Relaxed crystal structures

SrCaEuO3 (C2/c), relaxed in r2SCAN:
{"group": "C2/c", "cell": {"a": 6.15, "b": 10.651, "c": 6.131, "beta": 109.5}, "sites": [["Sr", "4e", 0, 0.2494, 0.25], ["Ca", "4e", 0, 0.9191, 0.25], ["Eu", "4e", 0, 0.5834, 0.25], ["O", "4c", 0.25, 0.25, 0], ["O", "8f", 0.2402, 0.0763, 0.5004]]}

Ca3EuO4 (Pm-3m), relaxed in r2SCAN:
{"group": "Pm-3m", "cell": {"a": 4.874}, "sites": [["Eu", "1a", 0, 0, 0], ["Ca", "3c", 0, 0.5, 0.5], ["O", "1b", 0.5, 0.5, 0.5], ["O", "3d", 0.5, 0, 0]]}

CaEu2Te3 (P-3m1), relaxed in r2SCAN:
{"group": "P-3m1", "cell": {"a": 4.6, "c": 11.275}, "sites": [["Ca", "1a", 0, 0, 0], ["Eu", "2d", "1/3", "2/3", 0.6695], ["Te", "2d", "1/3", "2/3", 0.1602], ["Te", "1b", 0, 0, 0.5]]}

CaEuBe3O5 (P3), relaxed in r2SCAN:
{"group": "P3", "cell": {"a": 4.51, "c": 6.701}, "sites": [["Ca", "1a", 0, 0, 0], ["Eu", "1b", "1/3", "2/3", 0.3647], ["Be", "1a", 0, 0, 0.5888], ["Be", "1b", "1/3", "2/3", 0.7849], ["Be", "1c", "2/3", "1/3", 0.6887], ["O", "1a", 0, 0, 0.3462], ["O", "1b", "1/3", "2/3", 0.0206], ["O", "3d", 0.0019, 0.6717, 0.6897]]}

CaEuBe2O4 (I-4), relaxed in r2SCAN:
{"group": "I-4", "cell": {"a": 5.099, "c": 6.569}, "sites": [["Be", "2a", 0, 0, 0], ["Be", "2c", 0, 0.5, 0.25], ["Ca", "2b", 0, 0, 0.5], ["Eu", "2d", 0, 0.5, 0.75], ["O", "8g", 0.1378, 0.2572, 0.1186]]}

CaEuOTe (P4/nmm), relaxed in r2SCAN:
{"group": "P4/nmm", "origin": 2, "cell": {"a": 4.559, "c": 9.281}, "sites": [["Ca", "2a", 0.75, 0.25, 0], ["O", "2c", 0.25, 0.25, 0.073], ["Eu", "2c", 0.25, 0.25, 0.3267], ["Te", "2c", 0.25, 0.25, 0.6922]]}

CaEu2Te3 (P6322), relaxed in r2SCAN:
{"group": "P6_322", "cell": {"a": 7.872, "c": 7.846}, "sites": [["Ca", "2c", "1/3", "2/3", 0.25], ["Eu", "2b", 0, 0, 0.25], ["Eu", "2d", "1/3", "2/3", 0.75], ["Te", "6g", 0.3371, 0, 0]]}

CaEuBeO3 (C2/m), relaxed in r2SCAN:
{"group": "C2/m", "cell": {"a": 9.457, "b": 5.617, "c": 6.085, "beta": 104.54}, "sites": [["Ca", "2a", 0, 0, 0], ["Ca", "2c", 0, 0, 0.5], ["Eu", "4i", 0.1667, 0.5, 0.7299], ["Be", "4i", 0.1641, 0.5, 0.2432], ["O", "8j", 0.095, 0.2689, 0.3018], ["O", "4i", 0.3014, 0.5, 0.151]]}

CaEu3MgTe5 (R3m), relaxed in r2SCAN:
{"group": "R3m", "cell": {"a": 4.531, "c": 55.669}, "sites": [["Mg", "3a", 0, 0, 0], ["Te", "3a", 0, 0, 0.6953], ["Eu", "3a", 0, 0, 0.3975], ["Te", "3a", 0, 0, 0.0992], ["Ca", "3a", 0, 0, 0.7986], ["Te", "3a", 0, 0, 0.498], ["Eu", "3a", 0, 0, 0.1996], ["Te", "3a", 0, 0, 0.9011], ["Eu", "3a", 0, 0, 0.6026], ["Te", "3a", 0, 0, 0.3047]]}
